Relaxed structures: P213 RhSi(100) on I-42m Zr3GeO8(101)

4 cells of RhSi(100) on 3 of Zr3GeO8(101), with [011] along [11-1]; the film is strained by +4.5% and −4.7% in the plane and +0.8% along its normal. The learned potential PET-MAD placed the film on the substrate, for up to three pairs of terminations. DFT then relaxed up to 6 Å on each side of the interface, with the rest of the substrate held and the rest of the film rigid, and the same atoms of each slab alone.

The interface (12 Ge, 96 O, 40 Rh, 40 Si and 36 Zr atoms), relaxed in r2SCAN+rVV10:
224
Lattice="-2.5044 5.7962 0 -12.5221 -5.7962 0 0 0 43.2" pbc="T T F"
O -11.058 -4.272 6.853
O -8.553 1.524 6.853
O -3.545 1.524 6.853
O -11.574 -0.954 7.186
O -6.565 -0.954 7.186
O -4.061 4.842 7.186
Zr -12.232 -2.787 7.517
Zr -7.223 -2.787 7.517
Zr -4.718 3.009 7.517
O -13.842 -1.387 8.189
O -8.833 -1.387 8.189
O -3.824 -1.387 8.189
Zr -12.566 0.457 8.22
Zr -7.557 0.457 8.22
Zr -2.548 0.457 8.22
O -10.952 1.756 8.683
O -5.943 1.756 8.683
O -0.935 1.756 8.683
O -11.088 -2.951 9.144
O -8.583 2.845 9.144
O -3.574 2.845 9.144
Ge -9.916 -1.658 9.543
Ge -4.907 -1.658 9.543
Ge -2.403 4.138 9.543
O -11.044 -0.433 10.1
O -6.035 -0.433 10.1
O -1.027 -0.433 10.1
O -13.5 0.383 10.11
O -8.491 0.383 10.11
O -3.483 0.383 10.11
Zr -12.533 -4.151 10.622
Zr -10.029 1.646 10.622
Zr -5.02 1.646 10.622
O -13.91 -2.191 10.874
O -8.901 -2.191 10.874
O -6.397 3.605 10.874
O -11.559 -2.633 11.65
O -6.55 -2.633 11.65
O -4.046 3.163 11.65
Zr -12.507 -0.692 11.778
Zr -7.498 -0.692 11.778
Zr -2.49 -0.692 11.778
O -11.539 1.228 11.929
O -6.53 1.228 11.929
O -1.521 1.228 11.929
O -11.453 -5.027 12.654
O -8.949 0.769 12.654
O -3.94 0.769 12.654
Zr -10.018 -3.054 12.894
Zr -7.513 2.743 12.894
Zr -2.504 2.743 12.894
O -13.508 -1.77 13.371
O -8.499 -1.77 13.371
O -5.994 4.027 13.371
O -11.087 -0.921 13.464
O -6.078 -0.921 13.464
O -3.573 4.875 13.464
Ge -12.522 -5.411 14.023
Ge -10.018 0.386 14.023
Ge -5.009 0.386 14.023
O -11.087 1.692 14.582
O -6.078 1.692 14.582
O -1.069 1.692 14.582
O -11.003 -3.256 14.675
O -8.499 2.541 14.675
O -3.49 2.541 14.675
Zr -12.522 -1.971 15.152
Zr -7.513 -1.971 15.152
Zr -5.009 3.825 15.152
O -13.957 0.002 15.392
O -8.949 0.002 15.392
O -3.94 0.002 15.392
O -11.537 -0.457 16.111
O -6.528 -0.457 16.111
O -1.519 -0.457 16.111
Zr -10.018 -4.329 16.282
Zr -7.513 1.468 16.282
Zr -2.504 1.468 16.282
O -9.032 -2.404 16.453
O -6.528 3.392 16.453
O -1.519 3.392 16.453
O -11.453 -2.863 17.172
O -6.444 -2.863 17.172
O -3.94 2.933 17.172
Zr -10.018 -0.889 17.411
Zr -5.009 -0.889 17.411
Zr -2.504 4.907 17.411
O -13.508 0.395 17.889
O -8.499 0.395 17.889
O -3.49 0.395 17.889
O -11.087 1.243 17.981
O -6.078 1.243 17.981
O -1.069 1.243 17.981
Ge -12.522 -3.246 18.54
Ge -7.513 -3.246 18.54
Ge -5.009 2.55 18.54
O -8.58 -1.95 19.095
O -13.589 -1.947 19.096
O -6.087 3.836 19.126
O -10.999 -1.06 19.211
O -5.99 -1.065 19.238
O -3.512 4.732 19.187
Zr -12.548 0.215 19.668
Zr -7.493 0.246 19.673
Zr -2.529 0.238 19.693
O -11.399 -3.656 19.836
O -8.889 2.145 19.846
O -3.851 2.152 19.809
O -9.024 -4.07 20.683
O -6.459 1.704 20.746
O -1.507 1.73 20.686
Zr -10.043 -2.16 20.786
Zr -5.014 -2.169 20.816
Zr -2.554 3.618 20.775
O -14.056 -0.284 20.939
O -8.959 -0.291 20.991
O -4.035 -0.238 21.038
O -11.456 -0.727 21.722
O -3.995 5.075 21.663
O -6.386 -0.704 21.866
Zr -10.02 1.164 21.922
Zr -12.528 -4.623 21.973
Zr -5.048 1.139 22.186
O -11.158 -3.19 22.29
O -8.559 2.509 22.287
O -3.652 2.579 22.352
O -13.828 -2.25 22.668
O -8.802 -2.235 22.701
O -6.257 3.471 22.757
Ge -2.54 -1.038 23.047
Ge -12.524 -1.114 23.096
Ge -7.513 -1.11 23.19
O -13.418 0.336 23.516
O -3.466 0.342 23.609
O -8.268 0.382 23.748
O -10.862 1.123 23.674
O -0.95 1.176 23.71
Zr -9.996 -3.638 23.934
Zr -2.48 2.301 24.042
Zr -7.67 2.404 24.103
O -5.769 1.273 24.213
O -3.93 4.266 24.335
O -6.515 -1.874 24.399
O -11.574 -1.847 24.427
Si -5.655 0.715 25.881
Si -3.849 4.655 26.007
Si -11.838 -2.219 26.103
Rh -8.116 0.619 26.259
Rh -3.763 -0.783 26.365
Si -10.009 2.028 26.432
Rh -1.815 3.499 26.422
Rh -9.911 -3.69 26.478
Si -8.907 -1.582 27.04
Si -13.235 -0.171 27.007
Rh -12.582 -4.477 27.128
Rh -6.442 -1.577 27.118
Si -2.505 1.237 27.061
Rh -4.5 2.624 27.114
Si -7.002 2.744 27.064
Rh -10.811 -0.134 27.24
Rh -12.593 -2.047 28.634
Si -4.467 -0.68 28.611
Rh -1.928 -0.629 28.583
Si -8.824 0.788 28.592
Rh -6.328 0.876 28.581
Si -10.77 -3.59 28.732
Rh -8.186 -3.466 28.707
Si -2.608 3.621 28.69
Si -7.252 -1.315 29.401
Si -0.996 1.537 29.402
Si -5.378 2.982 29.412
Rh -9.792 -1.425 29.543
Rh -14.189 0.009 29.529
Si -11.665 0.092 29.462
Rh -3.5 1.455 29.526
Rh -7.911 2.957 29.497
Rh -3.639 -1 30.93
Rh -8.004 0.468 30.924
Si -5.51 0.581 30.924
Si -3.642 4.925 30.941
Rh -9.897 -3.885 30.968
Si -11.774 -2.318 30.958
Si -9.863 2.027 30.983
Rh -1.758 3.355 30.955
Rh -12.686 -4.496 31.837
Si -8.934 -1.68 31.811
Rh -6.425 -1.598 31.837
Si -13.316 -0.231 31.811
Rh -10.808 -0.149 31.837
Si -2.672 1.218 31.811
Si -7.055 2.667 31.811
Rh -4.547 2.749 31.837
Si -10.695 -3.617 33.299
Rh -8.182 -3.532 33.273
Rh -12.564 -2.083 33.273
Si -4.434 -0.719 33.299
Rh -1.921 -0.634 33.273
Si -8.817 0.73 33.299
Rh -6.303 0.815 33.273
Si -2.556 3.628 33.299
Rh -9.764 -1.44 34.119
Rh -14.147 0.009 34.119
Rh -3.503 1.458 34.119
Rh -7.886 2.907 34.119
Si -7.278 -1.369 34.164
Si -11.661 0.08 34.164
Si -1.017 1.529 34.164
Si -5.399 2.978 34.164
Rh -9.925 -3.846 35.594
Rh -3.664 -0.948 35.594
Rh -8.046 0.501 35.594
Rh -1.785 3.399 35.594
Si -11.861 -2.375 35.739
Si -5.6 0.524 35.739
Si -9.983 1.973 35.739
Si -3.722 4.871 35.739
Rh -12.704 -4.613 36.388
Si -8.858 -1.716 36.395
Rh -6.443 -1.715 36.388
Si -13.241 -0.267 36.395
Rh -10.826 -0.266 36.388
Si -2.597 1.182 36.395
Si -6.98 2.631 36.395
Rh -4.565 2.632 36.388

The strained slab of P213 RhSi(100) alone (40 Rh and 40 Si atoms), relaxed in r2SCAN+rVV10:
80
Lattice="-2.5044 5.7962 0 -12.5221 -5.7962 0 0 0 24" pbc="T T F"
Rh -9.899 -3.84 6.996
Si -11.789 -2.41 6.987
Rh -3.638 -0.942 6.996
Rh -8.021 0.507 6.996
Si -5.528 0.488 6.987
Si -9.911 1.937 6.987
Rh -1.76 3.405 6.996
Si -3.65 4.835 6.987
Si -8.846 -1.696 7.669
Si -13.228 -0.247 7.669
Si -2.585 1.202 7.669
Si -6.967 2.651 7.669
Rh -12.638 -4.592 7.809
Rh -6.377 -1.694 7.809
Rh -10.759 -0.245 7.809
Rh -4.498 2.653 7.809
Si -10.683 -3.64 9.236
Si -4.422 -0.742 9.236
Si -8.805 0.707 9.236
Si -2.544 3.605 9.236
Rh -8.171 -3.547 9.268
Rh -12.554 -2.098 9.268
Rh -1.91 -0.649 9.268
Rh -6.293 0.8 9.268
Rh -9.747 -1.472 10.145
Si -7.236 -1.4 10.077
Rh -14.13 -0.023 10.145
Si -11.619 0.049 10.077
Rh -3.486 1.426 10.145
Si -0.975 1.498 10.077
Rh -7.869 2.875 10.145
Si -5.358 2.947 10.077
Rh -9.868 -3.922 11.572
Si -11.731 -2.361 11.588
Rh -3.607 -1.024 11.572
Rh -7.989 0.425 11.572
Si -5.47 0.537 11.588
Si -9.852 1.986 11.588
Rh -1.728 3.323 11.572
Si -3.591 4.884 11.588
Si -8.905 -1.72 12.439
Si -13.288 -0.271 12.439
Si -2.644 1.178 12.439
Si -7.027 2.627 12.439
Rh -12.658 -4.536 12.466
Rh -6.397 -1.638 12.466
Rh -10.78 -0.189 12.466
Rh -4.519 2.709 12.466
Si -10.667 -3.657 13.927
Rh -8.154 -3.572 13.901
Rh -12.536 -2.123 13.901
Si -4.406 -0.759 13.927
Rh -1.893 -0.674 13.901
Si -8.789 0.69 13.927
Rh -6.275 0.775 13.901
Si -2.528 3.588 13.927
Rh -9.737 -1.48 14.747
Rh -14.119 -0.031 14.747
Rh -3.475 1.418 14.747
Rh -7.858 2.867 14.747
Si -7.25 -1.409 14.792
Si -11.633 0.041 14.792
Si -0.989 1.49 14.792
Si -5.372 2.939 14.792
Rh -9.897 -3.886 16.222
Rh -3.635 -0.988 16.222
Rh -8.018 0.461 16.222
Rh -1.757 3.359 16.222
Si -11.833 -2.414 16.367
Si -5.572 0.484 16.367
Si -9.955 1.933 16.367
Si -3.694 4.831 16.367
Rh -12.676 -4.653 17.017
Si -8.83 -1.756 17.023
Rh -6.415 -1.755 17.017
Si -13.213 -0.307 17.023
Rh -10.798 -0.306 17.017
Si -2.569 1.142 17.023
Si -6.952 2.591 17.023
Rh -4.537 2.592 17.017

The interface (12 Ge, 96 O, 40 Rh, 40 Si and 36 Zr atoms), relaxed in r2SCAN+rVV10:
224
Lattice="-2.5044 5.7962 0 -12.5221 -5.7962 0 0 0 43.2" pbc="T T F"
O -11.461 -3.133 6.764
O -8.957 2.664 6.764
O -3.948 2.664 6.764
Ge -10.463 -2.103 7.701
Ge -5.454 -2.103 7.701
Ge -2.949 3.693 7.701
O -10.941 -0.425 7.886
O -5.932 -0.425 7.886
O -0.923 -0.425 7.886
O -13.436 0.328 7.969
O -8.428 0.328 7.969
O -3.419 0.328 7.969
Zr -12.431 -4.327 8.304
O -13.862 -2.368 8.323
O -8.853 -2.368 8.323
Zr -9.926 1.469 8.304
Zr -4.917 1.469 8.304
O -6.348 3.428 8.323
O -11.407 -2.605 9.273
O -6.398 -2.605 9.273
O -3.894 3.191 9.273
Zr -12.541 -0.625 9.432
Zr -7.533 -0.625 9.432
Zr -2.524 -0.625 9.432
O -11.505 1.213 9.729
O -6.496 1.213 9.729
O -1.487 1.213 9.729
O -11.475 -4.995 10.405
O -8.97 0.801 10.405
O -3.962 0.801 10.405
Zr -9.96 -3.103 10.703
Zr -7.456 2.693 10.703
Zr -2.447 2.693 10.703
O -13.468 -1.792 11.047
O -8.459 -1.792 11.047
O -5.955 4.005 11.047
O -11.072 -0.944 11.247
O -6.064 -0.944 11.247
O -3.559 4.852 11.247
Ge -12.535 -5.424 11.766
Ge -10.031 0.372 11.766
Ge -5.022 0.372 11.766
O -11.087 1.692 12.331
O -6.078 1.692 12.331
O -1.069 1.692 12.331
O -11.003 -3.256 12.423
O -8.499 2.541 12.423
O -3.49 2.541 12.423
Zr -12.522 -1.971 12.901
Zr -7.513 -1.971 12.901
Zr -5.009 3.825 12.901
O -13.957 0.002 13.14
O -8.949 0.002 13.14
O -3.94 0.002 13.14
O -11.537 -0.457 13.859
O -6.528 -0.457 13.859
O -1.519 -0.457 13.859
Zr -10.018 -4.329 14.03
Zr -7.513 1.468 14.03
Zr -2.504 1.468 14.03
O -9.032 -2.404 14.201
O -6.528 3.392 14.201
O -1.519 3.392 14.201
O -11.453 -2.863 14.92
O -6.444 -2.863 14.92
O -3.94 2.933 14.92
Zr -10.018 -0.889 15.159
Zr -5.009 -0.889 15.159
Zr -2.504 4.907 15.159
O -13.508 0.395 15.637
O -8.499 0.395 15.637
O -3.49 0.395 15.637
O -11.087 1.243 15.729
O -6.078 1.243 15.729
O -1.069 1.243 15.729
Ge -12.522 -3.246 16.288
Ge -7.513 -3.246 16.288
Ge -5.009 2.55 16.288
O -13.591 -1.94 16.848
O -8.582 -1.94 16.848
O -6.078 3.857 16.848
O -11.003 -1.091 16.94
O -5.994 -1.091 16.94
O -3.49 4.705 16.94
Zr -12.522 0.193 17.418
Zr -7.513 0.193 17.418
Zr -2.504 0.193 17.418
O -11.453 -3.629 17.657
O -8.949 2.167 17.657
O -3.94 2.167 17.657
O -9.032 -4.089 18.376
O -6.528 1.707 18.376
O -1.519 1.707 18.376
Zr -10.018 -2.164 18.547
Zr -5.009 -2.164 18.547
Zr -2.504 3.632 18.547
O -14.041 -0.24 18.718
O -9.032 -0.24 18.718
O -4.023 -0.24 18.718
O -11.48 -0.735 19.37
O -3.954 5.08 19.446
O -6.432 -0.628 19.475
Zr -10.013 1.279 19.645
Zr -12.483 -4.511 19.703
Zr -5.021 1.257 19.715
O -8.52 2.612 20.116
O -10.949 -3.295 20.166
O -13.562 -2.457 20.214
O -3.507 2.546 20.165
O -8.611 -2.31 20.323
O -6.1 3.421 20.283
Ge -12.519 -1.129 20.752
Ge -2.523 -1.054 20.811
Ge -7.563 -0.97 20.798
O -13.685 0.077 21.294
O -3.617 0.241 21.34
O -8.641 0.34 21.29
O -11.127 1.082 21.326
O -1.009 1.038 21.501
O -6.039 1.168 21.64
Zr -2.53 2.317 21.934
Zr -7.575 2.512 21.904
O -11.33 -1.48 22.021
Zr -9.917 -3.197 22.052
O -6.483 -1.501 22.107
O -3.956 4.276 22.167
O -13.922 -2.023 22.896
O -4.027 -1.774 23.027
Zr -14.97 -0.032 22.989
Zr -10.251 0.202 22.988
O -9.065 -1.553 23.124
O -11.411 -3.972 23.242
Zr -5.103 0.096 23.189
O -8.777 1.849 23.369
O -3.866 1.837 23.378
O -8.786 -3.987 23.673
Zr -7.464 -2.397 24.091
O -1.253 1.252 24.134
Zr -12.563 -2.645 24.237
Zr -4.92 3.464 24.164
O -11.717 -0.737 24.432
O -6.119 -0.919 24.499
O -3.152 4.496 24.507
O -6.027 1.786 24.68
Si -1.452 1.083 25.866
Si -12.181 -0.341 26.062
Si -2.96 4.469 26.215
Si -6.531 2.261 26.26
Rh -5.692 -1.84 26.418
Rh -11.672 -4.968 26.488
Si -8.217 -1.946 26.649
Rh -9.869 -0.364 26.563
Rh -3.386 2.013 26.628
Rh -13.406 -2.431 26.812
Rh -2.829 -1.191 26.813
Si -10.924 -2.606 27.134
Si -9.047 1.811 27.077
Rh -9.095 -4.094 27.293
Si -4.784 0.213 27.256
Rh -7.231 0.265 27.407
Rh -1.079 0.809 28.582
Rh -5.436 2.247 28.58
Si -4.782 -2.065 28.664
Rh -11.725 -0.798 28.652
Si -11.062 -4.988 28.756
Rh -7.277 -2.205 28.772
Si -9.166 -0.635 28.794
Si -2.824 2.392 28.796
Si -4.455 4.404 29.313
Si -12.683 -2.873 29.474
Rh -3.804 0.113 29.536
Si -10.754 1.459 29.544
Rh -10.123 -2.821 29.622
Si -6.311 0.075 29.573
Rh -1.976 4.481 29.616
Rh -8.205 1.579 29.656
Rh -11.912 -4.674 31.01
Rh -5.591 -1.762 31.011
Si -12.525 -0.456 31.021
Rh -10.018 -0.347 31.021
Si -1.875 0.985 30.997
Si -6.219 2.474 30.998
Rh -3.757 2.571 30.998
Si -8.128 -1.901 31.051
Rh -9.086 -4.068 31.912
Rh -13.469 -2.619 31.912
Si -10.961 -2.537 31.886
Rh -2.825 -1.17 31.912
Rh -7.208 0.279 31.912
Si -4.7 0.361 31.886
Si -9.082 1.81 31.886
Si -2.821 4.708 31.886
Rh -7.33 -2.135 33.347
Rh -11.712 -0.686 33.347
Rh -1.069 0.763 33.347
Rh -5.451 2.212 33.347
Si -11.077 -4.948 33.374
Si -4.816 -2.05 33.374
Si -9.199 -0.601 33.374
Si -2.938 2.297 33.374
Si -12.616 -2.849 34.239
Rh -10.13 -2.777 34.194
Si -6.355 0.049 34.239
Rh -3.869 0.121 34.194
Si -10.738 1.498 34.239
Rh -8.251 1.57 34.194
Si -4.477 4.396 34.239
Rh -1.99 4.468 34.194
Rh -11.848 -4.718 35.668
Rh -5.587 -1.82 35.668
Rh -9.97 -0.371 35.668
Rh -3.708 2.527 35.668
Si -8.033 -1.843 35.814
Si -12.415 -0.394 35.814
Si -1.772 1.055 35.814
Si -6.154 2.504 35.814
Rh -9.068 -3.952 36.463
Rh -13.451 -2.503 36.463
Si -11.036 -2.502 36.469
Rh -2.807 -1.053 36.463
Rh -7.19 0.396 36.463
Si -4.775 0.396 36.469
Si -9.158 1.845 36.469
Si -2.897 4.744 36.469

The interface (12 Ge, 96 O, 40 Rh, 40 Si and 36 Zr atoms), relaxed in r2SCAN+rVV10:
224
Lattice="-2.5044 5.7962 0 -12.5221 -5.7962 0 0 0 43.2" pbc="T T F"
O -14.022 -0.869 6.898
O -9.013 -0.869 6.898
O -4.004 -0.869 6.898
Zr -12.691 0.657 7.485
Zr -7.682 0.657 7.485
Zr -2.673 0.657 7.485
O -10.977 1.69 7.455
O -5.968 1.69 7.455
O -0.959 1.69 7.455
O -10.918 -3.159 7.669
O -8.414 2.637 7.669
O -3.405 2.637 7.669
Ge -10.004 -1.688 8.102
Ge -4.996 -1.688 8.102
Ge -2.491 4.108 8.102
O -11.368 -0.617 8.616
O -6.359 -0.617 8.616
O -1.35 -0.617 8.616
Zr -12.635 -3.873 9.236
O -13.651 0.505 9.173
O -8.642 0.505 9.173
O -3.633 0.505 9.173
Zr -10.13 1.923 9.236
Zr -5.121 1.923 9.236
O -13.947 -2.076 9.507
O -8.938 -2.076 9.507
O -6.434 3.72 9.507
O -11.533 -2.57 10.395
O -6.524 -2.57 10.395
O -4.02 3.226 10.395
Zr -12.533 -0.675 10.617
Zr -7.524 -0.675 10.617
Zr -2.515 -0.675 10.617
O -11.466 1.243 10.64
O -6.457 1.243 10.64
O -1.448 1.243 10.64
O -11.297 -5.012 11.626
O -8.793 0.784 11.626
O -3.784 0.784 11.626
Zr -10.052 -3.097 11.705
Zr -7.547 2.7 11.705
Zr -2.538 2.7 11.705
O -13.508 -1.77 12.181
O -8.499 -1.77 12.181
O -5.994 4.027 12.181
O -11.087 -0.921 12.274
O -6.078 -0.921 12.274
O -3.573 4.875 12.274
Ge -12.522 -5.411 12.833
Ge -10.018 0.386 12.833
Ge -5.009 0.386 12.833
O -11.087 1.692 13.392
O -6.078 1.692 13.392
O -1.069 1.692 13.392
O -11.003 -3.256 13.485
O -8.499 2.541 13.485
O -3.49 2.541 13.485
Zr -12.522 -1.971 13.963
Zr -7.513 -1.971 13.963
Zr -5.009 3.825 13.963
O -13.957 0.002 14.202
O -8.949 0.002 14.202
O -3.94 0.002 14.202
O -11.537 -0.457 14.921
O -6.528 -0.457 14.921
O -1.519 -0.457 14.921
Zr -10.018 -4.329 15.092
Zr -7.513 1.468 15.092
Zr -2.504 1.468 15.092
O -9.032 -2.404 15.262
O -6.528 3.392 15.262
O -1.519 3.392 15.262
O -11.453 -2.863 15.981
O -6.444 -2.863 15.981
O -3.94 2.933 15.981
Zr -10.018 -0.889 16.221
Zr -5.009 -0.889 16.221
Zr -2.504 4.907 16.221
O -13.508 0.395 16.699
O -8.499 0.395 16.699
O -3.49 0.395 16.699
O -11.087 1.243 16.791
O -6.078 1.243 16.791
O -1.069 1.243 16.791
Ge -12.522 -3.246 17.35
Ge -7.513 -3.246 17.35
Ge -5.009 2.55 17.35
O -13.591 -1.94 17.91
O -8.582 -1.94 17.91
O -6.078 3.857 17.91
O -11.003 -1.091 18.002
O -5.994 -1.091 18.002
O -3.49 4.705 18.002
Zr -12.522 0.193 18.48
Zr -7.513 0.193 18.48
Zr -2.504 0.193 18.48
O -11.453 -3.629 18.719
O -8.949 2.167 18.719
O -3.94 2.167 18.719
O -6.515 1.676 19.419
O -9.028 -4.09 19.464
O -1.519 1.732 19.469
Zr -10.015 -2.16 19.603
Zr -4.997 -2.187 19.571
Zr -2.51 3.654 19.626
O -4.062 -0.237 19.669
O -14.047 -0.231 19.78
O -9.04 -0.241 19.787
O -11.45 -0.658 20.508
O -6.428 -0.711 20.498
O -3.926 5.107 20.507
Zr -4.965 1.263 20.736
Zr -12.552 -4.535 20.751
Zr -10.04 1.245 20.802
O -11.052 -3.217 21.183
O -8.485 2.502 21.168
O -5.998 3.351 21.197
O -8.597 -2.421 21.35
O -3.446 2.564 21.264
O -13.612 -2.322 21.44
Ge -7.468 -1.152 21.851
Ge -12.447 -1.074 21.917
Ge -4.971 4.638 21.889
O -3.621 0.143 22.159
O -8.57 0.116 22.41
O -13.507 0.261 22.421
O -5.909 1.118 22.614
O -1.013 1.173 22.595
O -10.882 1.189 22.756
Zr -7.448 2.461 22.927
Zr -10.092 -3.401 22.977
O -6.363 -1.591 23.146
O -11.207 -1.415 23.119
Zr -2.486 2.555 23.077
O -3.751 4.345 23.154
O -6.379 3.857 23.779
Zr -4.879 -0.216 23.883
Zr -12.482 -5.636 24.093
Zr -9.845 -0.09 24.114
O -11.525 -3.865 24.24
O -14.001 -1.739 24.259
O -9.169 -2.098 24.371
O -3.135 1.128 24.459
O -8.266 1.547 24.567
Si -9.242 -2.637 26.05
Si -13.753 -1.619 26.037
Si -3.028 0.35 26.071
Si -7.532 1.509 26.145
Rh -3.83 4.447 26.235
Rh -11.827 -3.025 26.255
Rh -5.622 0.111 26.281
Rh -10.15 1.474 26.328
Si -6.544 -2.103 26.893
Rh -12.873 0.504 26.932
Si -10.912 -0.796 26.954
Si -0.367 0.694 27.011
Si -4.664 2.26 26.993
Rh -6.572 3.69 27.047
Rh -8.344 -0.577 27.117
Rh -2.14 2.296 27.185
Si -12.691 -2.644 28.482
Rh -10.172 -2.589 28.465
Rh -3.946 0.364 28.53
Rh -8.375 1.859 28.48
Si -4.593 4.622 28.508
Rh -2.053 4.736 28.538
Si -6.514 0.282 28.628
Si -10.894 1.645 28.557
Si -11.123 -4.755 29.295
Si -4.902 -1.824 29.312
Si -9.285 -0.392 29.342
Rh -11.775 -0.496 29.404
Rh -1.174 0.958 29.448
Rh -5.554 2.436 29.416
Si -3.035 2.507 29.382
Rh -7.441 -1.927 29.451
Rh -11.901 -2.941 30.82
Si -9.41 -2.814 30.841
Si -3.146 0.072 30.847
Rh -10.038 1.414 30.849
Si -7.54 1.547 30.839
Rh -3.768 4.317 30.84
Si -13.772 -1.368 30.851
Rh -5.655 -0.022 30.861
Si -12.829 -5.073 31.711
Si -6.568 -2.174 31.711
Si -10.951 -0.725 31.711
Rh -8.443 -0.644 31.737
Rh -12.825 0.805 31.737
Si -4.69 2.173 31.711
Rh -2.182 2.255 31.737
Rh -6.564 3.704 31.737
Si -12.713 -2.662 33.199
Rh -10.199 -2.577 33.173
Si -6.452 0.236 33.199
Rh -3.938 0.321 33.173
Si -10.834 1.685 33.199
Rh -8.321 1.77 33.173
Si -4.573 4.583 33.199
Rh -2.06 4.668 33.173
Rh -7.399 -1.934 34.019
Rh -11.782 -0.485 34.019
Rh -1.138 0.964 34.019
Rh -5.521 2.413 34.019
Si -11.174 -4.761 34.064
Si -4.913 -1.863 34.064
Si -9.295 -0.414 34.064
Si -3.034 2.484 34.064
Rh -11.942 -2.892 35.494
Rh -5.681 0.006 35.494
Rh -10.064 1.455 35.494
Rh -3.803 4.354 35.494
Si -9.496 -2.869 35.639
Si -13.879 -1.42 35.639
Si -3.235 0.029 35.639
Si -7.618 1.478 35.639
Si -12.754 -5.108 36.294
Si -6.493 -2.21 36.294
Si -10.876 -0.761 36.294
Rh -8.461 -0.76 36.288
Rh -12.844 0.689 36.288
Si -4.615 2.137 36.294
Rh -2.2 2.138 36.288
Rh -6.583 3.587 36.288
